Relaxed structures from a DFT study of Zr at the coincidence interface of Mo(001) with TiN(001)

They can include metastable forms and reference structures, such as a clean host or a free molecule. Learned potentials proposed many of the starting structures, and made any amorphous part.

A periodic cell (Mo73N36Ti36Zr), relaxed in r2SCAN with the first 26 atoms held:
146
Lattice="6.3013 6.3013 0 -6.3013 6.3013 0 -0.3913 -0.3913 23.6406" pbc="T T T"
Ti 0.128 2.231 19.224
N -2.032 6.373 19.151
Ti 2.118 4.221 19.257
N -4.114 4.291 19.339
Ti 0.077 6.375 19.267
Ti -2.03 8.482 19.267
Ti 2.101 8.51 19.252
Ti 0.106 10.506 19.252
Ti -2.035 4.213 19.351
N 0.045 4.298 19.352
N 4.235 4.281 19.358
N 2.178 6.338 19.358
Ti -4.191 6.37 19.351
Ti 4.269 6.372 19.354
N 0.043 8.448 19.354
N -4.107 8.45 19.352
N 0.029 0.049 19.465
N -2.054 2.132 19.465
Mo -3.588 4.816 21.495
Mo -0.289 4.812 21.5
Mo 2.977 5.08 21.509
Mo -3.592 8.115 21.5
Mo -0.277 8.128 21.508
Mo -0.518 1.585 21.584
Mo 3.044 7.966 21.555
Mo -0.438 11.449 21.555
Mo 0.067 2.17 0.984
Mo -3.088 5.317 0.964
Mo 0.055 5.32 0.961
Mo 3.194 5.296 0.972
Mo -3.083 8.459 0.963
Mo 0.048 8.452 0.963
Mo 3.19 8.468 0.988
Mo 0.064 11.595 0.987
Mo -1.521 3.743 2.514
Mo 1.632 3.735 2.514
Mo -4.663 6.882 2.514
Mo -1.519 6.885 2.498
Mo 1.622 6.882 2.517
Mo -1.521 10.026 2.517
Mo 1.628 10.033 2.528
Mo 4.778 6.882 2.565
Mo 0.056 2.16 4.105
Mo -3.094 5.311 4.095
Mo 0.053 5.32 4.103
Mo 3.203 5.306 4.125
Mo -3.086 8.458 4.104
Mo 0.053 8.457 4.116
Mo 3.195 8.459 4.125
Mo 0.054 11.599 4.125
Mo -1.524 3.733 5.649
Mo -4.674 6.88 5.648
Mo 1.639 3.743 5.666
Mo -1.523 6.883 5.678
Mo 1.635 6.881 5.684
Mo 4.766 6.869 5.676
Mo -1.523 10.04 5.684
Mo 1.63 10.034 5.688
Mo 0.049 2.152 7.174
Mo -3.121 5.283 7.192
Mo 0.079 5.316 7.237
Mo -3.088 8.484 7.236
Mo 0.066 8.472 7.224
Mo 3.209 5.31 7.279
Mo 3.171 8.452 7.272
Mo 0.049 11.576 7.274
Mo -1.387 3.592 8.74
Mo 1.508 3.61 8.737
Mo -4.812 7.016 8.739
Mo 4.906 7.009 8.738
Zr -1.663 6.742 8.946
Mo 1.718 6.79 8.864
Mo -1.612 10.121 8.864
Mo 1.76 10.161 8.862
Mo 0.127 8.527 9.991
Mo 0.057 2.155 10.562
Mo 2.844 8.456 10.631
Mo 0.055 11.245 10.632
Mo 0.12 5.639 10.686
Mo -2.77 8.523 10.681
Mo -2.17 4.348 11.014
Mo 2.297 4.402 11.01
Mo -4.055 6.233 11.014
Mo 4.141 6.241 11.012
Ti 0.054 8.458 12.561
N 0.061 6.35 12.837
N -2.054 8.464 12.834
N 0.055 2.157 12.911
N 2.17 8.459 12.852
N 0.056 10.573 12.853
Ti 0.056 0.117 12.994
Ti -1.986 2.158 12.994
Ti 2.099 2.166 12.996
Ti -4.204 4.198 13.016
Ti 0.063 4.2 12.996
N -2.043 4.262 13.034
N 2.166 4.268 13.045
N -4.143 6.361 13.034
Ti -1.986 6.417 12.986
Ti 2.111 6.425 13.021
N 4.258 6.361 13.04
Ti -1.979 10.514 13.02
N -2.043 6.361 15.039
Ti 0.061 6.39 15.046
Ti -2.013 8.465 15.046
N 0.061 8.464 15.036
N -2.053 2.161 15.098
Ti 0.06 2.162 15.133
N -4.14 4.264 15.077
Ti -2.039 4.256 15.056
N 0.057 4.275 15.085
Ti 2.155 4.257 15.081
N 4.261 4.267 15.079
N -6.243 6.352 15.099
Ti -4.148 6.364 15.056
N 2.164 6.365 15.079
Ti 4.265 6.367 15.076
N -4.129 8.461 15.084
Ti 2.132 8.467 15.081
Ti 0.061 10.536 15.079
Ti 0.042 0.058 17.25
Ti -2.046 2.144 17.249
N 0.057 2.161 17.196
Ti -4.125 4.28 17.183
N -2.044 4.251 17.212
Ti 0.038 4.285 17.201
N 2.16 4.263 17.191
Ti 4.261 4.287 17.201
N -4.154 6.361 17.213
Ti -2.048 6.357 17.188
N 0.065 6.366 17.183
Ti 2.183 6.364 17.2
N 4.263 6.367 17.232
Ti -4.121 8.442 17.2
N -2.039 8.471 17.182
Ti 0.046 8.45 17.206
N 2.159 8.464 17.188
N 0.06 10.563 17.188
Mo -1.913 6.493 22.946
Mo 1.241 3.344 22.988
Mo -1.91 3.368 23.023
Mo -5.038 6.496 23.022
Mo 1.222 6.497 22.984
Mo -1.907 9.628 22.984
Mo 1.232 9.636 22.996
Mo 4.383 6.486 23.172

A periodic cell (Mo73N36Ti36Zr), relaxed in r2SCAN with the first 26 atoms held:
146
Lattice="6.3013 6.3013 0 -6.3013 6.3013 0 -0.3913 -0.3913 23.6406" pbc="T T T"
Ti 0.128 2.231 19.224
N -2.032 6.373 19.151
Ti 2.118 4.221 19.257
N -4.114 4.291 19.339
Ti 0.077 6.375 19.267
Ti -2.03 8.482 19.267
Ti 2.101 8.51 19.252
Ti 0.106 10.506 19.252
Ti -2.035 4.213 19.351
N 0.045 4.298 19.352
N 4.235 4.281 19.358
N 2.178 6.338 19.358
Ti -4.191 6.37 19.351
Ti 4.269 6.372 19.354
N 0.043 8.448 19.354
N -4.107 8.45 19.352
N 0.029 0.049 19.465
N -2.054 2.132 19.465
Mo -3.588 4.816 21.495
Mo -0.289 4.812 21.5
Mo 2.977 5.08 21.509
Mo -3.592 8.115 21.5
Mo -0.277 8.128 21.508
Mo -0.518 1.585 21.584
Mo 3.044 7.966 21.555
Mo -0.438 11.449 21.555
Mo 0.07 2.17 0.983
Mo -3.086 5.318 0.971
Mo 0.056 5.32 0.961
Mo 3.196 5.296 0.966
Mo -3.08 8.458 0.967
Mo 0.05 8.452 0.963
Mo 3.193 8.469 0.984
Mo 0.066 11.595 0.987
Mo -1.518 3.743 2.522
Mo 1.636 3.736 2.507
Mo -4.659 6.882 2.517
Mo -1.515 6.886 2.501
Mo 1.627 6.882 2.515
Mo -1.517 10.027 2.519
Mo 1.632 10.033 2.526
Mo 4.783 6.883 2.562
Mo 0.061 2.161 4.105
Mo -3.091 5.309 4.125
Mo 0.06 5.321 4.102
Mo 3.207 5.308 4.095
Mo -3.082 8.458 4.118
Mo 0.059 8.458 4.117
Mo 3.199 8.46 4.112
Mo 0.061 11.6 4.125
Mo 1.64 3.735 5.647
Mo -1.524 3.743 5.667
Mo -4.655 6.872 5.659
Mo -1.52 6.883 5.682
Mo 1.638 6.883 5.682
Mo 4.785 6.879 5.664
Mo -1.516 10.037 5.685
Mo 1.636 10.039 5.688
Mo 0.067 2.153 7.174
Mo 0.036 5.316 7.237
Mo 3.238 5.281 7.188
Mo 0.044 8.472 7.227
Mo 3.206 8.484 7.236
Mo -3.093 5.315 7.28
Mo -3.054 8.455 7.273
Mo 0.068 11.576 7.274
Mo -1.39 3.613 8.736
Mo 1.507 3.591 8.74
Mo -4.789 7.01 8.734
Mo 4.93 7.016 8.744
Zr 1.786 6.735 8.944
Mo -1.6 6.797 8.867
Mo 1.732 10.125 8.861
Mo -1.642 10.16 8.867
Mo 0.011 8.525 9.991
Mo 0.055 2.157 10.564
Mo -2.727 8.46 10.629
Mo 0.063 11.247 10.629
Mo 0.004 5.638 10.685
Mo 2.886 8.52 10.683
Mo -2.179 4.396 11.01
Mo 2.287 4.351 11.016
Mo -4.024 6.239 11.005
Mo 4.172 6.235 11.021
Ti 0.069 8.455 12.558
N 0.058 6.349 12.836
N -2.051 8.461 12.832
N 2.173 8.462 12.849
N 0.057 2.157 12.911
N 0.058 10.573 12.851
Ti 0.06 0.116 12.994
Ti -1.983 2.162 12.995
Ti 2.101 2.161 12.997
Ti -4.207 4.209 13.021
Ti 0.058 4.2 12.996
N -2.048 4.268 13.037
N 2.162 4.262 13.043
N -4.141 6.36 13.027
Ti -1.99 6.425 13.009
Ti 2.107 6.416 12.996
N 4.26 6.361 13.047
Ti -1.98 10.503 13.016
N -2.046 6.361 15.049
Ti 0.061 6.39 15.045
N 0.06 8.464 15.035
N -2.054 2.161 15.098
Ti 0.058 2.163 15.133
N -4.142 4.265 15.078
Ti -2.04 4.256 15.064
N 0.056 4.275 15.085
Ti 2.154 4.257 15.073
N 4.259 4.266 15.078
N -6.243 6.352 15.098
Ti -4.149 6.364 15.057
N 2.162 6.363 15.069
Ti 4.264 6.366 15.075
N -4.13 8.461 15.085
Ti -2.014 8.468 15.054
Ti 2.131 8.464 15.071
Ti 0.057 10.536 15.08
Ti -2.048 2.143 17.249
N 0.056 2.161 17.196
Ti -4.126 4.278 17.183
N -2.045 4.25 17.213
Ti 0.039 4.284 17.202
N 2.159 4.264 17.19
Ti 4.26 4.288 17.2
N -4.155 6.361 17.213
Ti -2.049 6.357 17.186
N 0.066 6.366 17.183
Ti 2.183 6.365 17.202
N 4.262 6.366 17.231
Ti -4.123 8.443 17.2
Ti 0.046 8.45 17.205
N -2.039 8.471 17.185
N 2.158 8.463 17.185
N 0.059 10.563 17.188
Ti 0.041 0.058 17.25
Mo -1.912 6.492 22.943
Mo 1.241 3.344 22.986
Mo -1.909 3.367 23.024
Mo -5.037 6.495 23.022
Mo 1.222 6.498 22.988
Mo -1.906 9.627 22.985
Mo 1.233 9.637 22.995
Mo 4.385 6.487 23.172

A periodic cell (Mo73N36Ti36Zr), relaxed in r2SCAN with the first 26 atoms held:
146
Lattice="6.3013 6.3013 0 -6.3013 6.3013 0 -0.3913 -0.3913 23.6406" pbc="T T T"
Ti 0.128 2.231 19.224
N -2.032 6.373 19.151
Ti 2.118 4.221 19.257
N -4.114 4.291 19.339
Ti 0.077 6.375 19.267
Ti -2.03 8.482 19.267
Ti 2.101 8.51 19.252
Ti 0.106 10.506 19.252
Ti -2.035 4.213 19.351
N 0.045 4.298 19.352
N 4.235 4.281 19.358
N 2.178 6.338 19.358
Ti -4.191 6.37 19.351
Ti 4.269 6.372 19.354
N 0.043 8.448 19.354
N -4.107 8.45 19.352
N 0.029 0.049 19.465
N -2.054 2.132 19.465
Mo -3.588 4.816 21.495
Mo -0.289 4.812 21.5
Mo 2.977 5.08 21.509
Mo -3.592 8.115 21.5
Mo -0.277 8.128 21.508
Mo -0.518 1.585 21.584
Mo 3.044 7.966 21.555
Mo -0.438 11.449 21.555
Mo 0.06 2.18 0.98
Mo -3.095 5.326 0.969
Mo 0.047 5.33 0.961
Mo 3.186 5.306 0.968
Mo -3.089 8.468 0.963
Mo 0.041 8.461 0.964
Mo 3.184 8.478 0.984
Mo 0.057 11.604 0.983
Mo -1.531 3.756 2.51
Mo 1.622 3.751 2.503
Mo -4.674 6.897 2.508
Mo -1.529 6.899 2.491
Mo 1.613 6.897 2.511
Mo -1.532 10.041 2.51
Mo 1.619 10.047 2.516
Mo 4.768 6.897 2.559
Mo 0.04 2.182 4.097
Mo -3.108 5.327 4.117
Mo 0.041 5.337 4.109
Mo 3.189 5.326 4.112
Mo -3.102 8.478 4.109
Mo 0.042 8.475 4.12
Mo 3.183 8.478 4.119
Mo 0.041 11.619 4.116
Mo -1.55 3.768 5.644
Mo 1.623 3.769 5.646
Mo -4.683 6.899 5.636
Mo -1.54 6.905 5.664
Mo 1.617 6.903 5.675
Mo 4.749 6.896 5.664
Mo -1.537 10.058 5.673
Mo 1.614 10.058 5.669
Mo 0.028 2.193 7.159
Mo -3.073 8.493 7.25
Mo 0.035 8.482 7.239
Mo -3.12 5.341 7.268
Mo 3.186 5.333 7.252
Mo 0.037 5.373 7.258
Mo 3.149 8.484 7.258
Mo 0.029 11.595 7.251
Mo -4.84 7.064 8.637
Mo -1.419 3.643 8.721
Mo 1.482 3.645 8.732
Mo 4.881 7.041 8.738
Mo -1.609 6.847 8.817
Mo 1.677 10.13 8.811
Mo -1.633 10.152 8.836
Mo 1.724 6.797 8.855
Mo 0.084 8.442 10.02
Mo 0.041 2.173 10.542
Mo -2.653 8.563 10.609
Mo -0.041 11.174 10.604
Mo 0.034 5.76 10.67
Mo 2.765 8.493 10.665
Zr -3.947 6.161 10.861
Mo -2.037 4.255 11.045
Mo 2.265 4.419 10.993
Mo 4.102 6.255 10.998
Ti 0.058 8.468 12.583
N -2.047 8.463 12.839
N 0.073 2.14 12.903
N 0.061 6.349 12.852
N 2.174 8.459 12.865
N 0.057 10.569 12.856
Ti 0.067 0.096 12.983
Ti -1.97 2.137 13.006
Ti 2.119 2.152 12.989
Ti -4.194 4.2 13.033
Ti 0.083 4.187 13.007
N 2.166 4.265 13.029
N -4.131 6.35 13.011
Ti -1.981 6.414 13.021
Ti 2.104 6.42 13.022
N 4.257 6.356 13.032
Ti -1.99 10.513 13.012
N -2.024 4.244 13.055
N 0.064 8.46 15.04
N -2.046 2.154 15.103
Ti 0.069 2.151 15.127
Ti -2.03 4.247 15.065
N -4.134 4.258 15.082
N 0.064 4.266 15.091
Ti 2.159 4.25 15.07
N 4.262 4.262 15.073
N -6.237 6.344 15.093
Ti -4.143 6.356 15.054
N -2.039 6.353 15.054
Ti 0.065 6.384 15.052
N 2.167 6.358 15.079
Ti 4.272 6.362 15.073
N -4.123 8.454 15.079
Ti -2.01 8.463 15.052
Ti 2.136 8.46 15.078
Ti 0.061 10.532 15.078
Ti 0.045 0.054 17.249
N 0.06 2.157 17.195
N -2.041 4.246 17.216
Ti -4.125 4.276 17.184
Ti 0.044 4.279 17.203
N 2.162 4.259 17.188
Ti 4.263 4.286 17.202
N -4.153 6.358 17.218
Ti -2.047 6.355 17.186
N 0.068 6.363 17.186
Ti 2.186 6.361 17.2
N 4.265 6.363 17.23
Ti -4.121 8.438 17.198
Ti 0.049 8.448 17.207
N -2.037 8.469 17.184
N 2.161 8.461 17.189
N 0.061 10.56 17.187
Ti -2.044 2.138 17.252
Mo -1.917 6.498 22.937
Mo 1.238 3.348 22.983
Mo -1.914 3.372 23.018
Mo -5.042 6.501 23.018
Mo 1.218 6.502 22.98
Mo -1.911 9.633 22.982
Mo 1.227 9.642 22.989
Mo 4.379 6.492 23.17

A slab (Mo73N36Ti36Zr), relaxed in r2SCAN with the first 26 atoms held:
146
Lattice="6.3013 6.3013 0 -6.3013 6.3013 0 0 0 35.49" pbc="T T F"
Ti 0.128 2.231 12.841
N -2.032 6.373 12.768
Ti 2.118 4.221 12.874
Ti 0.077 6.375 12.884
Ti -2.03 8.482 12.884
Ti 2.101 8.51 12.869
Ti 0.106 10.506 12.869
Ti -2.035 4.213 12.968
N -4.114 4.291 12.956
N 0.045 4.298 12.969
N 4.235 4.281 12.975
N 2.178 6.338 12.975
Ti -4.191 6.37 12.968
Ti 4.269 6.372 12.971
N 0.043 8.448 12.971
N -4.107 8.45 12.969
N 0.029 0.049 13.082
N -2.054 2.132 13.082
Mo -3.588 4.816 15.112
Mo -0.289 4.812 15.117
Mo 2.977 5.08 15.126
Mo -3.592 8.115 15.117
Mo -0.277 8.128 15.126
Mo -0.518 1.585 15.201
Mo 3.044 7.966 15.172
Mo -0.438 11.449 15.172
N 0.052 2.156 6.527
N -2.043 4.259 6.495
N 2.16 4.264 6.509
N -4.146 6.362 6.495
N 0.057 6.362 6.499
N 4.258 6.361 6.512
N -2.044 8.463 6.498
N 2.162 8.458 6.517
N 0.053 10.567 6.518
Ti 0.056 0.059 6.684
Ti -2.044 2.161 6.684
Ti 2.158 2.158 6.675
Ti -4.143 4.262 6.677
Ti 0.055 4.263 6.675
Ti 4.256 4.261 6.679
Ti -2.045 6.361 6.652
Ti 2.158 6.36 6.679
Ti 0.056 8.46 6.673
N -2.045 6.361 8.646
N 0.056 0.06 8.691
N -2.043 2.16 8.691
Ti 0.06 2.164 8.718
N 2.158 2.157 8.674
N -4.142 4.264 8.68
Ti -2.045 4.257 8.668
N 0.053 4.262 8.674
Ti 2.15 4.254 8.69
N 4.259 4.261 8.679
Ti -4.149 6.361 8.668
Ti 0.061 6.362 8.677
N 2.158 6.363 8.679
Ti 4.259 6.363 8.691
Ti -2.043 8.465 8.676
N 0.055 8.46 8.669
Ti 2.152 8.468 8.702
Ti 0.063 10.557 8.702
Ti 0.04 0.058 10.832
Ti -2.046 2.143 10.834
N 0.057 2.162 10.809
N -2.043 4.249 10.832
Ti -4.121 4.285 10.79
Ti 0.038 4.279 10.782
N 2.155 4.259 10.808
Ti 4.254 4.294 10.809
Ti -2.057 6.348 10.799
N -4.156 6.362 10.831
N 0.064 6.363 10.811
Ti 2.19 6.358 10.807
Ti -4.126 8.443 10.781
N -2.042 8.47 10.811
Ti 0.047 8.452 10.769
N 2.158 8.463 10.813
N 0.058 10.563 10.813
N 4.263 6.367 10.853
Mo 1.245 3.347 16.612
Mo -1.907 3.366 16.648
Mo -1.912 6.492 16.562
Mo 1.225 6.498 16.61
Mo -1.905 9.628 16.609
Mo 1.235 9.636 16.622
Mo -5.039 6.496 16.651
Mo 4.384 6.487 16.802
Mo -3.477 4.925 18.234
Mo -0.334 4.93 18.232
Mo 2.805 4.906 18.233
Mo -3.471 8.068 18.23
Mo -0.34 8.061 18.228
Mo -0.321 1.778 18.257
Mo 2.799 8.078 18.255
Mo -0.323 11.202 18.251
Mo 1.245 3.345 19.791
Mo -1.908 3.351 19.797
Mo -5.05 6.493 19.798
Mo -1.906 6.495 19.767
Mo 1.237 6.493 19.791
Mo 4.393 6.494 19.848
Mo -1.909 9.637 19.787
Mo 1.244 9.643 19.801
Mo -0.33 1.77 21.391
Mo -3.479 4.917 21.382
Mo -0.331 4.92 21.387
Mo 2.82 4.918 21.384
Mo -3.476 8.068 21.383
Mo -0.332 8.068 21.375
Mo 2.82 8.07 21.402
Mo -0.329 11.219 21.395
Mo -1.906 3.339 22.943
Mo 1.248 3.347 22.942
Mo -5.056 6.491 22.944
Mo -1.9 6.493 22.948
Mo 1.252 6.499 22.963
Mo 4.395 6.497 22.96
Mo -1.899 9.647 22.952
Mo 1.251 9.639 22.966
Mo -0.345 1.769 24.523
Mo -3.473 4.909 24.526
Mo -0.334 4.93 24.532
Mo 2.826 4.928 24.523
Mo -3.447 8.068 24.527
Mo -0.323 8.068 24.506
Mo -0.333 11.21 24.532
Mo 2.814 8.07 24.582
Mo 1.264 3.346 26.064
Mo -1.894 3.362 26.108
Mo -5.037 6.492 26.064
Mo -1.887 6.512 26.146
Mo 1.228 6.489 26.144
Mo 4.406 6.477 26.11
Mo -1.885 9.626 26.144
Mo 1.228 9.652 26.146
Mo -0.364 8.066 27.499
Mo -0.241 1.772 27.628
Mo -0.27 4.81 27.603
Mo 2.754 4.842 27.58
Mo -3.542 4.989 27.579
Mo -0.269 11.338 27.605
Mo -3.564 8.07 27.654
Zr 2.937 8.068 27.929
Mo 1.233 3.367 28.987
Mo -5.065 6.472 28.985

A slab (Mo73N36Ti36Zr), relaxed in r2SCAN with the first 26 atoms held:
146
Lattice="6.3013 6.3013 0 -6.3013 6.3013 0 0 0 35.49" pbc="T T F"
Ti 0.128 2.231 12.841
N -2.032 6.373 12.768
Ti 2.118 4.221 12.874
Ti 0.077 6.375 12.884
Ti -2.03 8.482 12.884
Ti 2.101 8.51 12.869
Ti 0.106 10.506 12.869
Ti -2.035 4.213 12.968
N -4.114 4.291 12.956
N 0.045 4.298 12.969
N 4.235 4.281 12.975
N 2.178 6.338 12.975
Ti -4.191 6.37 12.968
Ti 4.269 6.372 12.971
N 0.043 8.448 12.971
N -4.107 8.45 12.969
N 0.029 0.049 13.082
N -2.054 2.132 13.082
Mo -3.588 4.816 15.112
Mo -0.289 4.812 15.117
Mo 2.977 5.08 15.126
Mo -3.592 8.115 15.117
Mo -0.277 8.128 15.126
Mo -0.518 1.585 15.201
Mo 3.044 7.966 15.172
Mo -0.438 11.449 15.172
N 0.052 2.156 6.526
N -2.043 4.259 6.495
N 2.16 4.264 6.509
N -4.146 6.362 6.495
N 0.057 6.362 6.499
N 4.258 6.362 6.512
N -2.044 8.463 6.499
N 2.162 8.458 6.517
N 0.053 10.567 6.518
Ti 0.056 0.06 6.684
Ti -2.045 2.161 6.684
Ti 2.158 2.158 6.675
Ti -4.143 4.263 6.677
Ti 0.055 4.263 6.675
Ti 4.256 4.261 6.679
Ti -2.044 6.361 6.652
Ti 2.158 6.361 6.679
Ti 0.056 8.46 6.673
N -2.045 6.361 8.646
N 0.056 0.061 8.691
N -2.043 2.16 8.691
Ti 0.06 2.164 8.718
N 2.158 2.157 8.674
N -4.142 4.264 8.68
Ti -2.045 4.257 8.668
N 0.053 4.262 8.674
Ti 2.15 4.254 8.69
N 4.259 4.261 8.679
Ti -4.149 6.361 8.668
Ti 0.061 6.362 8.677
N 2.158 6.363 8.679
Ti 4.259 6.363 8.691
Ti -2.043 8.465 8.676
N 0.055 8.46 8.669
Ti 2.152 8.468 8.702
Ti 0.062 10.557 8.701
Ti 0.04 0.058 10.831
Ti -2.046 2.144 10.833
N 0.057 2.162 10.809
N -2.043 4.249 10.832
Ti -4.121 4.285 10.791
Ti 0.038 4.279 10.782
N 2.155 4.259 10.807
Ti 4.254 4.294 10.809
Ti -2.057 6.348 10.799
N -4.156 6.362 10.831
N 0.064 6.363 10.81
Ti 2.19 6.358 10.807
Ti -4.126 8.443 10.781
N -2.042 8.47 10.811
Ti 0.046 8.452 10.769
N 2.158 8.463 10.813
N 0.058 10.563 10.813
N 4.263 6.367 10.853
Mo 1.242 3.348 16.612
Mo -5.039 6.497 16.649
Mo -1.913 6.491 16.563
Mo 1.225 6.499 16.612
Mo -1.907 9.629 16.608
Mo 1.232 9.638 16.622
Mo -1.909 3.366 16.652
Mo 4.384 6.488 16.803
Mo -3.479 4.925 18.234
Mo -0.337 4.931 18.228
Mo 2.802 4.907 18.232
Mo -3.475 8.067 18.234
Mo -0.342 8.062 18.227
Mo 2.796 8.08 18.248
Mo -0.325 1.78 18.258
Mo -0.326 11.203 18.255
Mo 1.241 3.345 19.791
Mo -1.911 3.354 19.804
Mo -5.055 6.493 19.797
Mo -1.912 6.496 19.767
Mo 1.232 6.493 19.794
Mo 4.392 6.493 19.849
Mo -1.913 9.639 19.783
Mo 1.239 9.645 19.802
Mo -0.335 1.769 21.392
Mo -3.488 4.921 21.384
Mo -0.339 4.922 21.377
Mo 2.814 4.917 21.38
Mo -3.486 8.068 21.392
Mo -0.34 8.071 21.373
Mo 2.816 8.071 21.389
Mo -0.334 11.218 21.405
Mo 1.239 3.347 22.939
Mo -5.063 6.494 22.946
Mo -1.914 6.492 22.948
Mo -1.907 9.647 22.941
Mo -1.915 3.341 22.962
Mo 1.241 6.501 22.965
Mo 4.395 6.491 22.962
Mo 1.234 9.65 22.97
Mo -0.353 1.768 24.527
Mo -3.486 4.905 24.539
Mo -0.348 4.935 24.516
Mo 2.815 4.929 24.512
Mo -3.475 8.061 24.536
Mo -0.329 8.074 24.5
Mo 2.803 8.073 24.523
Mo -0.336 11.203 24.583
Mo -1.929 3.337 26.145
Mo 1.234 3.356 26.058
Mo -5.061 6.49 26.094
Mo -1.895 6.499 26.134
Mo 1.225 6.509 26.144
Mo 4.365 6.521 26.114
Mo -1.9 9.634 26.108
Mo 1.248 9.613 26.163
Mo -0.398 8.041 27.49
Mo 2.976 8.029 27.532
Mo -0.214 1.78 27.65
Mo -0.306 4.827 27.589
Mo 2.688 4.888 27.565
Mo -3.585 5.066 27.609
Mo -3.518 8.126 27.666
Zr -0.398 11.231 27.978
Mo 1.213 3.437 28.989
Mo -4.836 6.668 29.06

A slab (Mo73N36Ti36Zr), relaxed in r2SCAN with the first 26 atoms held:
146
Lattice="6.3013 6.3013 0 -6.3013 6.3013 0 0 0 35.49" pbc="T T F"
Ti 0.128 2.231 12.841
N -2.032 6.373 12.768
Ti 2.118 4.221 12.874
Ti 0.077 6.375 12.884
Ti -2.03 8.482 12.884
Ti 2.101 8.51 12.869
Ti 0.106 10.506 12.869
Ti -2.035 4.213 12.968
N -4.114 4.291 12.956
N 0.045 4.298 12.969
N 4.235 4.281 12.975
N 2.178 6.338 12.975
Ti -4.191 6.37 12.968
Ti 4.269 6.372 12.971
N 0.043 8.448 12.971
N -4.107 8.45 12.969
N 0.029 0.049 13.082
N -2.054 2.132 13.082
Mo -3.588 4.816 15.112
Mo -0.289 4.812 15.117
Mo 2.977 5.08 15.126
Mo -3.592 8.115 15.117
Mo -0.277 8.128 15.126
Mo -0.518 1.585 15.201
Mo 3.044 7.966 15.172
Mo -0.438 11.449 15.172
N 0.052 2.156 6.527
N -2.043 4.259 6.495
N 2.16 4.264 6.51
N -4.146 6.362 6.495
N 0.057 6.362 6.499
N 4.257 6.361 6.512
N -2.044 8.463 6.499
N 2.162 8.458 6.517
N 0.053 10.567 6.518
Ti 0.056 0.06 6.685
Ti -2.045 2.161 6.684
Ti 2.158 2.158 6.675
Ti -4.143 4.263 6.677
Ti 0.055 4.262 6.675
Ti 4.256 4.261 6.679
Ti -2.045 6.361 6.653
Ti 2.158 6.36 6.679
Ti 0.055 8.46 6.673
N -2.045 6.361 8.646
N 0.056 0.06 8.691
N -2.044 2.16 8.691
Ti 0.06 2.164 8.718
N 2.158 2.157 8.674
N -4.142 4.264 8.681
Ti -2.045 4.257 8.668
N 0.053 4.262 8.674
Ti 2.15 4.254 8.691
N 4.258 4.261 8.679
Ti -4.149 6.361 8.669
Ti 0.061 6.362 8.677
N 2.157 6.363 8.679
Ti 4.259 6.363 8.692
Ti -2.043 8.465 8.676
N 0.055 8.46 8.669
Ti 2.151 8.468 8.702
Ti 0.062 10.557 8.701
Ti 0.039 0.058 10.831
Ti -2.046 2.143 10.833
N 0.057 2.162 10.809
N -2.043 4.249 10.832
Ti -4.121 4.285 10.791
Ti 0.038 4.279 10.782
N 2.155 4.259 10.808
Ti 4.254 4.294 10.809
Ti -2.057 6.348 10.799
N -4.156 6.362 10.831
N 0.064 6.363 10.81
Ti 2.19 6.358 10.807
Ti -4.126 8.443 10.782
N -2.042 8.471 10.811
Ti 0.046 8.452 10.769
N 2.158 8.463 10.813
N 0.058 10.563 10.813
N 4.263 6.367 10.853
Mo 1.242 3.347 16.611
Mo -1.909 3.366 16.65
Mo -5.039 6.496 16.65
Mo -1.912 6.491 16.563
Mo 1.225 6.498 16.612
Mo -1.907 9.628 16.609
Mo 1.232 9.637 16.623
Mo 4.384 6.487 16.803
Mo -3.481 4.924 18.236
Mo -0.339 4.931 18.229
Mo 2.8 4.906 18.235
Mo -3.475 8.068 18.232
Mo -0.344 8.061 18.227
Mo 2.794 8.078 18.246
Mo -0.328 11.201 18.25
Mo -0.326 1.779 18.264
Mo 1.239 3.344 19.79
Mo -1.912 3.351 19.801
Mo -5.056 6.493 19.797
Mo -1.913 6.494 19.769
Mo 1.231 6.49 19.794
Mo -1.915 9.636 19.788
Mo 1.237 9.644 19.803
Mo 4.389 6.492 19.851
Mo -0.338 1.768 21.409
Mo -3.488 4.919 21.387
Mo -0.338 4.917 21.381
Mo 2.81 4.914 21.391
Mo -3.492 8.068 21.383
Mo -0.344 8.067 21.373
Mo 2.812 8.069 21.381
Mo -0.337 11.219 21.39
Mo 1.232 3.342 22.94
Mo -5.07 6.494 22.942
Mo -1.916 6.493 22.948
Mo -1.913 3.34 22.953
Mo 1.238 6.493 22.97
Mo 4.39 6.494 22.968
Mo -1.917 9.644 22.952
Mo 1.236 9.644 22.973
Mo -3.488 4.908 24.536
Mo -0.344 4.929 24.53
Mo 2.811 4.925 24.534
Mo -3.475 8.066 24.528
Mo -0.33 8.067 24.502
Mo 2.812 8.069 24.499
Mo -0.342 11.209 24.53
Mo -0.36 1.768 24.578
Mo -1.941 3.353 26.128
Mo 1.232 3.353 26.086
Mo -5.07 6.482 26.086
Mo -1.892 6.505 26.121
Mo 4.359 6.482 26.128
Mo -1.888 9.629 26.118
Mo 1.233 6.514 26.153
Mo 1.234 9.622 26.156
Mo -0.532 8.066 27.532
Mo 2.795 8.07 27.481
Mo 2.813 4.838 27.624
Mo -0.181 4.865 27.596
Mo -3.483 4.988 27.626
Mo -0.18 11.277 27.599
Mo -3.586 8.067 27.671
Zr -0.399 1.768 27.965
Mo -4.841 6.325 29.049
Mo 1.458 3.508 29.05
